Relaxed structures from a DFT study of interstitial H in amorphous In-Ga-Zn oxide (In:Ga:Zn = 2:2:1)

They can include metastable forms and reference structures, such as a clean host or a free molecule. Learned potentials proposed many of the starting structures, and made any amorphous part.

A periodic cell (Ga28HIn28O98Zn14, charge +1), relaxed in r2SCAN:
169
Lattice="12.8194 0 0 0 12.8194 0 0 0 12.8194" pbc="T T T"
Zn 3.621 11.833 0.107
O 10.999 2.152 0.328
O 5.228 2.595 0.417
Ga 12.005 5.268 0.571
O 0.428 6.647 0.675
O 3.492 9.919 0.722
O 10.57 6.453 0.788
O 5.354 12.66 0.757
O 7.816 7.621 0.881
O 12.22 9.384 0.928
In 1.402 9.881 0.905
In 0.285 0.156 1.002
O 8.121 4.064 0.959
Zn 8.938 9.344 1.058
O 2.537 4.11 1.208
Ga 6.523 11.275 1.201
In 2.487 6.26 1.423
O 11.164 11.927 1.39
Ga 11.657 7.751 1.615
O 2.065 11.923 1.582
In 9.151 0.23 1.753
In 8.764 5.931 1.763
O 3.228 1.607 1.865
O 8.252 11.196 1.944
Ga 5.198 1.317 2.071
O 11.917 4.301 2.094
O 7.095 1.365 2.216
Ga 11.468 2.513 2.274
O 4.846 7.579 2.294
O 2.117 8.328 2.276
Zn 6.634 8.308 2.344
O 5.762 10.093 2.283
O 10.232 8.787 2.407
Ga 4.042 9.237 2.379
O 0.104 1.417 2.577
Ga 3.166 3.451 2.828
Zn 11.297 10.52 2.843
Ga 2.795 0.094 2.948
O 9.871 1.725 2.866
In 7.237 3.271 2.985
O 7.04 5.469 3.222
O 5.046 2.968 3.276
O 3.333 5.442 3.285
O 12.371 7.244 3.316
O 4.574 0.073 3.473
O 9.741 6.007 3.593
Zn 5.224 6.161 3.552
Ga 0.935 8.406 3.73
O 0.274 10.127 3.743
O 7.762 8.761 3.875
Zn 8.169 10.677 3.904
In 11.863 5.183 4.061
O 3.768 10.036 4.111
O 11.668 2.955 4.304
In 9.797 8.034 4.327
O 2.508 2.606 4.38
O 10.065 10.714 4.368
O 8.567 3.661 4.509
O 1.815 12.685 4.454
In 0.456 1.53 4.678
O 6.809 11.722 4.699
Ga 8.205 5.471 4.889
Ga 2.499 6.033 4.866
Ga 5.005 11.322 4.89
In 9.879 2.156 4.989
O 0.971 5.056 4.991
O 2.147 7.842 5.007
In 4.626 1.796 5.062
Ga 0.774 11.301 5.109
O 5.182 7.274 5.202
O 12.19 12.542 5.307
O 6.703 1.826 5.534
Ga 3.926 8.686 5.46
O 9.227 0.302 5.7
O 8.549 7.035 5.8
Ga 10.562 11.829 5.755
Ga 7.343 0.149 5.915
O 10.998 5.282 5.935
In 6.962 8.445 5.881
O 11.082 8.405 5.936
O 4.519 12.716 6.025
O 6.853 4.873 6.125
O 3.555 5.201 6.105
O 5.302 9.83 6.219
In 2.056 3.656 6.289
O 0.252 2.559 6.584
O 1.36 10.304 6.564
Zn 7.563 3.205 6.654
O 8.307 9.855 6.734
O 3.662 2.361 6.912
O 9.726 2.919 7.006
Zn 11.565 3.761 6.955
In 5.291 5.855 7.012
Ga 9.985 9.3 7.15
O 3.385 8.246 7.21
In 11.369 6.774 7.252
O 10.936 10.879 7.31
O 1.743 0.22 7.425
Ga 3.604 0.453 7.492
Ga 1.598 8.572 7.463
O 0.606 7.059 7.671
O 7.045 12.552 7.666
O 6.388 7.498 7.818
Zn 0.292 1.353 8.13
Ga 1.786 11.312 8.179
O 2.087 4.259 8.297
Zn 7.773 10.866 8.308
O 9.925 7.919 8.432
In 4.886 8.989 8.434
O 11.281 0.744 8.474
O 7.308 2.655 8.549
O 11.926 5.032 8.595
O 3.619 11.615 8.595
In 9.626 1.942 8.816
Ga 0.949 5.57 8.859
Zn 7.989 7.084 8.866
Ga 6.739 0.906 9.042
O 4.608 1.208 8.987
In 3.781 3.178 8.97
O 5.332 4.725 8.97
O 1.618 9.575 9.014
In 11.239 11.685 9.256
O 8.53 5.249 9.447
O 6.338 10.098 9.358
O 9.296 10.674 9.594
Ga 7.036 4.167 9.708
O 0.697 11.85 9.69
O 8.474 0.618 9.852
O 0.714 2.037 9.877
O 4.196 7.725 9.963
In 10.569 5.288 10.238
Ga 4.258 12.426 10.167
O 1.682 6.119 10.398
O 10.248 3.098 10.518
In 10.043 8.73 10.536
O 11.754 10.037 10.58
Ga 0.772 10.146 10.584
O 6.08 12.796 10.57
O 8.175 7.796 10.704
Zn 1.389 0.483 10.838
In 3.886 5.783 10.762
O 11.389 7.127 10.79
O 3.626 3.68 10.993
Ga 6.035 10.203 11.133
O 4.248 10.798 11.187
In 8.754 11.885 11.248
O 7.22 3.067 11.273
In 12.288 2.635 11.385
O 3.245 0.465 11.531
Zn 0.46 7.126 11.483
O 10.855 12.448 11.47
O 6.133 5.709 11.628
O 12.056 4.633 11.717
In 3.643 8.659 11.76
O 1.491 8.908 11.751
H 10.843 0.446 12.001
Ga 6.942 7.336 11.978
O 5.756 8.699 12.144
In 6.383 1.197 12.194
In 9.131 2.785 12.322
O 9.762 10.035 12.313
O 7.185 11.001 12.296
O 0.465 11.388 12.363
O 0.992 1.635 12.514
O 3.465 6.74 12.562
Ga 11.456 10.788 12.565
O 8.435 0.773 12.652
In 3.002 2.53 12.656
Zn 6.274 4.17 12.707

A periodic cell (Ga28HIn28O98Zn14, charge +1), relaxed in HSE06:
169
Lattice="12.8194 0 0 0 12.8194 0 0 0 12.8194" pbc="T T T"
Zn 3.62 11.85 0.11
O 10.983 2.153 0.325
O 5.224 2.597 0.389
Ga 11.989 5.275 0.582
O 0.425 6.636 0.68
O 3.484 9.927 0.729
O 10.574 6.468 0.818
O 5.359 12.668 0.755
O 8.138 4.076 0.934
O 7.821 7.624 0.883
O 12.229 9.382 0.949
In 1.405 9.879 0.902
In 0.3 0.161 1
Zn 8.967 9.333 1.069
O 2.552 4.117 1.203
Ga 6.538 11.292 1.188
In 2.463 6.261 1.435
O 11.177 11.927 1.391
Ga 11.669 7.753 1.641
O 2.065 11.933 1.584
In 9.194 0.223 1.721
O 3.225 1.615 1.85
In 8.763 5.93 1.751
O 8.259 11.218 1.934
Ga 5.19 1.329 2.063
O 11.912 4.298 2.099
O 7.083 1.393 2.178
O 5.774 10.097 2.247
Ga 11.462 2.51 2.273
O 4.854 7.594 2.314
O 2.113 8.338 2.276
Zn 6.638 8.32 2.343
O 10.248 8.789 2.438
Ga 4.055 9.249 2.378
O 0.089 1.409 2.573
Ga 3.168 3.449 2.823
Ga 2.795 0.109 2.947
O 9.879 1.7 2.862
Zn 11.309 10.523 2.873
In 7.227 3.274 2.958
O 7.034 5.452 3.2
O 5.04 2.971 3.275
O 3.319 5.447 3.28
O 12.4 7.23 3.32
O 4.569 0.107 3.473
Zn 5.216 6.16 3.546
O 9.729 5.994 3.58
Ga 0.95 8.409 3.737
O 0.278 10.121 3.779
O 7.766 8.768 3.882
Zn 8.17 10.685 3.895
In 11.884 5.175 4.06
O 3.801 10.024 4.12
O 11.66 2.948 4.303
In 9.772 8.001 4.327
O 2.5 2.606 4.367
O 10.059 10.761 4.367
O 1.797 12.69 4.437
O 8.553 3.636 4.483
In 0.449 1.532 4.671
O 6.803 11.713 4.715
Ga 8.19 5.449 4.858
Ga 2.505 6.025 4.872
Ga 5.014 11.295 4.942
In 4.625 1.774 5.05
In 9.873 2.153 4.975
O 0.983 5.049 4.999
O 2.17 7.833 4.999
Ga 0.777 11.31 5.128
O 5.188 7.255 5.213
O 12.196 12.548 5.326
O 6.686 1.802 5.542
Ga 3.937 8.668 5.468
O 9.227 0.316 5.711
O 8.521 7.009 5.773
Ga 10.564 11.844 5.764
Ga 7.348 0.141 5.921
O 11.032 5.306 5.924
In 6.962 8.425 5.878
O 11.048 8.393 5.921
O 4.49 12.704 6.026
O 6.861 4.843 6.101
O 3.561 5.198 6.111
O 5.317 9.8 6.226
In 2.066 3.645 6.283
O 0.26 2.564 6.57
Zn 7.569 3.179 6.633
O 1.353 10.32 6.588
O 8.291 9.814 6.756
O 3.672 2.363 6.893
Zn 11.566 3.77 6.937
O 9.747 2.902 6.997
In 5.316 5.811 6.991
Ga 9.977 9.29 7.146
In 11.397 6.788 7.243
O 3.386 8.268 7.22
O 10.915 10.87 7.307
O 1.738 0.236 7.432
Ga 3.599 0.474 7.497
Ga 1.609 8.599 7.495
O 0.617 7.084 7.687
O 7.046 12.54 7.668
O 6.393 7.452 7.816
Zn 0.268 1.351 8.121
Ga 1.786 11.338 8.196
O 2.101 4.259 8.287
Zn 7.75 10.842 8.312
O 9.948 7.91 8.427
O 11.262 0.708 8.462
O 7.353 2.624 8.532
In 4.912 8.898 8.456
O 11.937 5.05 8.585
O 3.599 11.677 8.621
In 9.636 1.922 8.807
O 5.384 4.686 8.932
Ga 0.962 5.569 8.85
Zn 8.011 7.066 8.873
Ga 6.747 0.895 9.04
O 4.619 1.245 8.981
In 3.808 3.206 8.957
O 1.628 9.602 9.034
In 11.229 11.663 9.251
O 6.302 10.082 9.357
O 8.546 5.236 9.457
O 9.291 10.661 9.601
Ga 7.07 4.128 9.669
O 0.683 11.859 9.698
O 8.48 0.604 9.846
O 0.649 2.041 9.88
O 4.167 7.702 9.992
In 10.584 5.279 10.222
Ga 4.251 12.466 10.178
O 1.662 6.104 10.405
O 10.244 3.088 10.505
In 10.044 8.723 10.54
O 6.067 0.01 10.575
O 11.752 10.033 10.573
Ga 0.766 10.163 10.594
O 8.179 7.788 10.708
Zn 1.376 0.512 10.824
In 3.848 5.79 10.825
O 11.369 7.116 10.802
O 3.607 3.702 10.979
Ga 6.018 10.236 11.129
O 4.242 10.829 11.2
In 8.764 11.884 11.239
O 7.229 3.07 11.259
In 12.272 2.639 11.405
O 3.229 0.494 11.527
Zn 0.454 7.134 11.487
O 10.848 12.434 11.476
O 12.007 4.622 11.74
O 6.084 5.747 11.673
In 3.644 8.678 11.773
O 1.493 8.923 11.751
H 10.841 0.433 11.995
Ga 6.934 7.352 11.979
O 5.754 8.722 12.121
In 6.399 1.201 12.209
In 9.132 2.788 12.305
O 9.775 10.022 12.318
O 7.188 11.028 12.275
O 0.458 11.382 12.375
O 0.984 1.648 12.517
O 8.445 0.781 12.646
In 3.004 2.542 12.65
O 3.426 6.777 12.588
Ga 11.457 10.784 12.58
Zn 6.285 4.176 12.686

A periodic cell (Ga28HIn28O98Zn14, charge +1), relaxed in r2SCAN:
169
Lattice="12.8194 0 0 0 12.8194 0 0 0 12.8194" pbc="T T T"
Zn 3.661 11.893 0.153
O 10.971 1.831 0.445
O 5.221 2.666 0.397
Ga 11.728 5.288 0.561
O 0.344 6.474 0.611
O 12.292 9.379 0.822
O 3.494 9.984 0.755
O 5.371 12.718 0.76
O 10.5 6.653 0.869
O 7.829 7.731 0.921
In 1.421 9.982 0.901
In 0.28 0.305 1.002
O 8.084 4.162 1.003
Zn 9.002 9.418 1.09
Ga 6.617 11.404 1.23
O 2.641 4.19 1.274
O 11.286 11.883 1.382
In 9.488 0.284 1.473
In 2.402 6.281 1.454
Ga 11.674 7.837 1.648
O 2.053 12.007 1.599
In 8.727 6.023 1.81
O 3.252 1.669 1.91
O 8.365 11.341 1.908
Ga 5.192 1.371 2.079
O 7.059 1.487 2.082
O 11.745 4.327 2.12
O 4.897 7.666 2.298
O 2.097 8.339 2.266
O 5.813 10.205 2.281
Ga 11.46 2.524 2.355
Zn 6.672 8.415 2.385
Ga 4.099 9.309 2.374
O 10.305 8.911 2.466
O 0.128 1.465 2.644
O 9.876 1.66 2.912
Ga 3.191 3.516 2.899
Zn 11.322 10.606 2.898
Ga 2.79 0.16 2.973
In 7.227 3.337 2.951
O 7.036 5.544 3.245
O 5.048 3.032 3.333
O 12.413 7.256 3.304
O 3.316 5.53 3.366
O 4.581 0.102 3.478
Zn 5.216 6.221 3.533
O 9.736 6.088 3.634
Ga 0.95 8.44 3.732
O 0.297 10.163 3.727
Zn 8.216 10.789 3.843
O 7.804 8.865 3.903
In 11.826 5.209 4.08
O 3.778 10.055 4.101
O 2.507 2.644 4.425
O 11.651 2.957 4.379
In 9.808 8.113 4.37
O 10.08 10.769 4.41
O 8.556 3.708 4.479
O 1.822 12.73 4.487
In 0.44 1.546 4.749
O 6.83 11.775 4.668
Ga 8.198 5.522 4.903
Ga 2.46 6.06 4.941
Ga 5.024 11.37 4.862
In 9.809 2.147 4.968
O 0.945 5.052 5.024
In 4.642 1.816 5.08
O 2.084 7.888 5.102
Ga 0.792 11.326 5.099
O 5.226 7.303 5.193
Ga 4.007 8.724 5.448
O 12.199 12.546 5.353
O 6.729 1.817 5.531
O 8.541 7.085 5.822
Ga 10.57 11.833 5.812
O 9.243 0.324 5.914
In 6.996 8.523 5.91
Ga 7.338 0.134 5.951
O 10.979 5.276 5.961
O 11.097 8.414 5.993
O 4.466 12.732 6.008
O 6.843 4.913 6.135
O 3.478 5.278 6.248
O 5.334 9.894 6.193
In 2.043 3.654 6.333
O 1.424 10.288 6.497
Zn 7.516 3.233 6.63
O 0.247 2.512 6.696
O 8.352 9.9 6.783
O 3.687 2.381 6.925
O 9.694 2.93 6.957
Zn 11.55 3.735 6.95
In 5.292 5.931 7.019
O 3.494 8.203 7.174
Ga 9.999 9.291 7.238
In 11.378 6.751 7.283
Ga 1.666 8.448 7.251
O 10.993 10.865 7.339
O 1.753 0.21 7.52
Ga 3.605 0.451 7.506
O 0.645 6.968 7.632
O 6.851 12.471 7.631
O 6.395 7.56 7.841
Ga 1.849 11.221 8.115
Zn 0.366 1.359 8.296
O 1.996 4.094 8.387
Zn 7.798 10.907 8.365
O 7.267 2.558 8.518
O 9.955 7.872 8.476
In 4.874 9.04 8.486
In 9.478 1.751 8.598
O 11.921 4.974 8.616
O 3.648 11.571 8.613
O 11.332 0.762 8.767
O 5.389 4.726 8.943
Ga 0.94 5.515 8.877
Zn 7.976 7.082 8.888
O 1.746 9.391 8.856
Ga 6.644 0.822 9.032
O 4.556 1.197 9.002
In 3.844 3.216 8.962
In 11.259 11.55 9.296
O 8.51 5.217 9.363
O 6.352 10.128 9.404
O 8.425 0.341 9.628
Ga 7.069 4.094 9.648
O 9.342 10.52 9.599
O 0.689 11.58 9.592
O 4.203 7.751 10.005
In 10.49 5.144 10.194
Ga 4.222 12.453 10.208
O 0.58 1.67 10.268
O 10.047 2.858 10.312
Ga 0.805 9.811 10.346
O 1.67 6.067 10.417
O 6.024 0.063 10.642
In 10.087 8.598 10.617
O 11.826 9.848 10.616
In 3.902 5.827 10.832
O 11.438 6.948 10.809
O 8.205 7.71 10.751
Zn 1.366 0.005 10.944
O 3.666 3.729 10.98
In 11.503 1.557 11.052
Ga 6.051 10.297 11.174
O 4.251 10.83 11.22
In 8.836 11.854 11.223
O 7.251 3.157 11.286
O 10.914 12.362 11.338
Zn 0.494 7.089 11.53
O 3.155 0.448 11.555
H 0.92 2.086 11.75
O 6.04 5.823 11.74
In 3.689 8.697 11.812
O 1.536 8.92 11.751
Ga 6.942 7.4 12.037
O 10.853 4.369 12.108
O 5.783 8.786 12.179
In 6.478 1.277 12.261
O 9.823 10.031 12.317
O 7.236 11.085 12.306
In 9.216 3.001 12.375
O 0.511 11.584 12.353
O 8.518 0.875 12.511
Ga 11.535 10.81 12.479
O 3.381 6.797 12.6
O 1.076 1.997 12.731
In 3.102 2.641 12.698
Zn 6.279 4.241 12.707

A periodic cell (Ga28HIn28O98Zn14, charge +1), relaxed in HSE06:
169
Lattice="12.8194 0 0 0 12.8194 0 0 0 12.8194" pbc="T T T"
Zn 3.67 11.899 0.151
O 10.969 1.841 0.426
O 5.213 2.665 0.372
Ga 11.714 5.288 0.573
O 0.337 6.46 0.612
O 12.3 9.377 0.835
O 3.49 9.984 0.758
O 5.383 12.722 0.762
O 10.505 6.656 0.9
O 7.833 7.721 0.914
In 1.425 9.974 0.898
In 0.301 0.293 1.011
O 8.087 4.167 0.997
Zn 9.03 9.4 1.091
Ga 6.636 11.413 1.211
O 2.645 4.193 1.275
O 11.301 11.883 1.38
In 9.52 0.278 1.458
In 2.378 6.278 1.463
O 2.057 12.002 1.605
Ga 11.686 7.835 1.665
In 8.726 6.015 1.801
O 3.251 1.67 1.904
O 8.374 11.356 1.894
Ga 5.181 1.374 2.08
O 7.035 1.515 2.076
O 11.754 4.32 2.126
O 5.832 10.205 2.244
Ga 11.463 2.519 2.349
O 4.904 7.681 2.315
O 2.084 8.34 2.26
Zn 6.68 8.417 2.374
Ga 4.12 9.325 2.372
O 10.318 8.905 2.485
O 0.117 1.453 2.642
O 9.889 1.647 2.897
In 7.206 3.347 2.938
Ga 3.187 3.513 2.899
Zn 11.329 10.604 2.914
Ga 2.791 0.164 2.976
O 7.028 5.534 3.231
O 5.034 3.033 3.343
O 12.434 7.244 3.306
O 3.3 5.534 3.358
O 4.574 0.123 3.487
Zn 5.204 6.223 3.529
O 9.726 6.073 3.622
Ga 0.963 8.44 3.736
O 0.298 10.155 3.756
Zn 8.213 10.794 3.831
O 7.809 8.866 3.9
In 11.845 5.202 4.078
O 3.806 10.05 4.102
O 2.491 2.646 4.419
O 11.649 2.95 4.377
In 9.788 8.084 4.362
O 10.074 10.801 4.404
O 8.543 3.686 4.458
O 1.805 12.732 4.474
In 0.436 1.547 4.748
O 6.824 11.77 4.68
In 9.808 2.146 4.946
Ga 8.188 5.503 4.877
Ga 2.467 6.059 4.944
Ga 5.029 11.356 4.901
O 0.954 5.055 5.034
In 4.636 1.801 5.078
O 2.107 7.887 5.094
Ga 0.791 11.331 5.112
O 5.224 7.288 5.204
O 12.204 12.55 5.369
O 6.707 1.804 5.544
Ga 4.011 8.713 5.451
O 8.519 7.066 5.794
Ga 10.569 11.847 5.808
Ga 7.343 0.134 5.949
O 9.24 0.334 5.883
In 6.991 8.502 5.896
O 11.009 5.297 5.952
O 11.067 8.405 5.976
O 4.45 12.726 6.018
O 6.858 4.886 6.117
O 3.491 5.272 6.239
O 5.348 9.869 6.184
In 2.049 3.651 6.328
O 1.414 10.301 6.519
Zn 7.526 3.209 6.62
O 0.254 2.522 6.69
O 8.332 9.858 6.795
O 3.684 2.384 6.914
O 9.71 2.904 6.947
Zn 11.547 3.741 6.938
In 5.316 5.881 6.996
O 3.49 8.229 7.182
Ga 9.991 9.286 7.223
In 11.397 6.764 7.274
Ga 1.672 8.478 7.282
O 10.957 10.87 7.337
O 1.745 0.226 7.519
Ga 3.599 0.472 7.517
O 0.647 6.999 7.648
O 6.881 12.477 7.638
O 6.4 7.508 7.833
Ga 1.846 11.248 8.129
Zn 0.346 1.355 8.294
O 2.018 4.121 8.372
Zn 7.774 10.878 8.36
O 7.307 2.547 8.514
O 9.973 7.872 8.466
In 4.905 8.931 8.509
In 9.487 1.763 8.611
O 11.925 4.996 8.616
O 3.622 11.64 8.639
O 11.317 0.746 8.772
O 5.426 4.685 8.908
Ga 0.945 5.522 8.873
Zn 8.003 7.061 8.884
O 1.752 9.423 8.876
Ga 6.658 0.826 9.033
O 4.576 1.233 8.997
In 3.856 3.236 8.956
In 11.243 11.543 9.293
O 8.532 5.204 9.376
O 6.316 10.106 9.395
O 8.433 0.361 9.647
Ga 7.092 4.076 9.635
O 9.33 10.525 9.606
O 0.67 11.595 9.593
O 4.174 7.722 10.032
In 10.506 5.149 10.199
Ga 4.226 12.481 10.217
O 0.55 1.675 10.283
O 10.07 2.856 10.321
O 1.648 6.06 10.425
Ga 0.802 9.84 10.358
O 6.022 0.09 10.644
In 10.082 8.604 10.611
O 11.822 9.852 10.607
O 8.207 7.71 10.745
O 11.417 6.957 10.818
Zn 1.36 0.021 10.945
In 3.855 5.828 10.886
O 3.645 3.747 10.972
In 11.489 1.534 11.058
Ga 6.041 10.307 11.165
O 4.253 10.845 11.227
In 8.836 11.862 11.217
O 7.266 3.158 11.283
O 10.903 12.352 11.341
Zn 0.479 7.095 11.535
O 3.152 0.456 11.553
O 1.537 8.935 11.748
H 0.906 2.083 11.765
O 6.013 5.838 11.76
In 3.688 8.706 11.823
Ga 6.939 7.401 12.027
O 10.815 4.397 12.119
O 5.781 8.787 12.151
In 6.484 1.282 12.271
O 9.833 10.022 12.315
O 7.237 11.095 12.281
In 9.217 3.002 12.372
O 0.51 11.581 12.358
O 8.517 0.881 12.527
Ga 11.537 10.808 12.483
O 3.353 6.822 12.624
O 1.094 1.977 12.733
In 3.103 2.655 12.697
Zn 6.291 4.242 12.693

A periodic cell (Ga28HIn28O98Zn14, charge -1), relaxed in r2SCAN:
169
Lattice="12.8194 0 0 0 12.8194 0 0 0 12.8194" pbc="T T T"
Zn 3.64 11.837 0.091
O 10.845 2.213 0.443
O 5.219 2.599 0.437
Ga 11.954 5.286 0.568
O 0.391 6.657 0.696
O 10.553 6.5 0.831
O 3.503 9.928 0.756
O 5.37 12.661 0.782
In 0.294 0.177 0.922
O 7.799 7.654 0.921
In 1.406 9.883 0.932
O 8.063 4.111 0.972
Zn 8.96 9.366 1.092
O 12.224 9.444 1.06
O 2.492 4.119 1.231
Ga 6.581 11.314 1.22
O 11.2 11.956 1.406
In 2.429 6.28 1.451
O 2.074 11.954 1.523
In 9.278 0.256 1.663
Ga 11.659 7.783 1.672
In 8.749 5.961 1.792
O 3.22 1.628 1.858
O 8.299 11.254 1.98
Ga 5.214 1.339 2.087
O 11.889 4.359 2.124
O 7.09 1.396 2.267
Ga 11.429 2.566 2.298
O 4.87 7.608 2.341
O 2.113 8.359 2.332
O 5.79 10.12 2.276
Zn 6.651 8.346 2.394
Ga 4.067 9.264 2.414
O 0.108 1.496 2.464
O 10.214 8.79 2.461
Ga 3.157 3.464 2.842
Ga 2.809 0.094 2.906
O 9.872 1.701 2.919
Zn 11.373 10.533 2.892
In 7.214 3.282 3.033
O 5.016 2.986 3.312
O 3.331 5.461 3.276
O 7.042 5.474 3.263
O 12.392 7.292 3.372
O 4.567 0.116 3.487
O 9.73 6.031 3.63
Zn 5.223 6.173 3.58
Ga 0.942 8.493 3.809
O 7.748 8.785 3.942
O 0.3 10.204 3.906
Zn 8.167 10.709 3.92
In 11.858 5.229 4.084
O 3.809 10.014 4.171
O 11.672 2.976 4.3
O 1.763 12.72 4.344
O 2.455 2.64 4.37
In 9.789 8.08 4.386
O 10.066 10.681 4.4
In 0.457 1.563 4.593
O 8.567 3.648 4.557
O 6.759 11.675 4.759
Ga 8.214 5.471 4.919
Ga 2.496 6.018 4.86
In 9.903 2.129 5.007
O 0.958 5.07 5.012
O 2.175 7.819 5.022
In 4.59 1.735 5.081
Ga 4.968 11.289 5.053
O 5.194 7.256 5.246
Ga 0.836 11.435 5.333
O 12.136 12.598 5.255
O 6.674 1.788 5.534
Ga 3.91 8.637 5.518
O 9.216 0.279 5.705
O 8.554 7.026 5.839
Ga 10.57 11.816 5.775
Ga 7.349 0.127 5.923
In 6.957 8.42 5.938
O 11.01 5.266 5.966
O 11.066 8.403 6.008
O 6.852 4.864 6.143
O 3.571 5.159 6.066
O 4.367 12.689 6.089
In 2.044 3.665 6.314
O 5.263 9.784 6.329
O 0.272 2.527 6.576
Zn 7.56 3.177 6.615
O 1.354 10.111 6.599
O 8.304 9.821 6.78
O 3.612 2.321 6.881
O 9.783 2.887 7.001
Zn 11.597 3.734 6.975
O 1.513 12.643 6.99
In 5.266 5.786 7.06
Ga 9.993 9.321 7.233
In 11.32 6.754 7.301
O 3.393 8.118 7.268
O 10.927 10.911 7.363
Ga 3.326 0.511 7.532
Ga 1.613 8.487 7.555
O 0.555 7.031 7.749
O 7.06 12.495 7.654
O 6.384 7.433 7.859
Zn 0.389 1.183 8.006
Ga 1.748 11.196 8.185
O 2.075 4.323 8.305
Zn 7.763 10.836 8.358
O 11.361 0.746 8.453
O 7.401 2.619 8.494
O 9.904 7.902 8.48
In 4.894 8.886 8.491
O 11.879 4.997 8.633
O 3.506 11.732 8.609
In 9.654 1.905 8.806
Ga 0.894 5.55 8.922
Zn 7.978 7.061 8.927
Ga 6.729 0.874 9.005
O 4.831 1.229 8.991
O 2.158 1.438 8.976
In 3.634 3.036 9.048
O 5.292 4.636 8.971
O 1.686 9.525 9.103
O 6.308 10.056 9.375
In 11.233 11.711 9.365
O 8.483 5.224 9.452
Ga 7.013 4.087 9.628
O 9.267 10.622 9.631
O 0.72 11.866 9.687
O 8.463 0.594 9.812
H 12.754 2.149 9.928
O 4.152 7.67 10.008
Ga 4.273 12.49 10.127
In 10.521 5.238 10.283
O 10.058 3.099 10.548
O 1.623 6.079 10.471
O 11.799 9.942 10.518
Zn 1.543 0.614 10.641
In 10.047 8.712 10.582
Ga 0.792 10.174 10.642
O 6.123 12.64 10.586
In 3.844 5.759 10.821
O 11.364 7.069 10.833
O 8.192 7.737 10.766
O 3.569 3.689 11.043
Ga 6.032 10.33 11.145
O 7.097 3.061 11.246
O 4.204 10.822 11.169
In 8.822 11.94 11.273
O 10.877 12.42 11.415
In 12.009 2.448 11.482
Zn 0.432 7.165 11.505
O 3.375 0.534 11.576
O 6.043 5.775 11.729
O 11.936 4.511 11.782
In 3.654 8.673 11.787
O 1.495 8.893 11.797
Ga 6.908 7.379 12.021
In 6.273 1.179 12.131
O 5.752 8.772 12.115
O 0.997 1.582 12.318
In 8.99 2.797 12.349
O 7.267 10.975 12.334
O 9.823 9.974 12.352
O 0.479 11.337 12.351
Ga 11.433 10.897 12.511
O 3.431 6.762 12.609
O 8.331 0.799 12.663
In 2.985 2.535 12.691
Zn 6.214 4.191 12.707
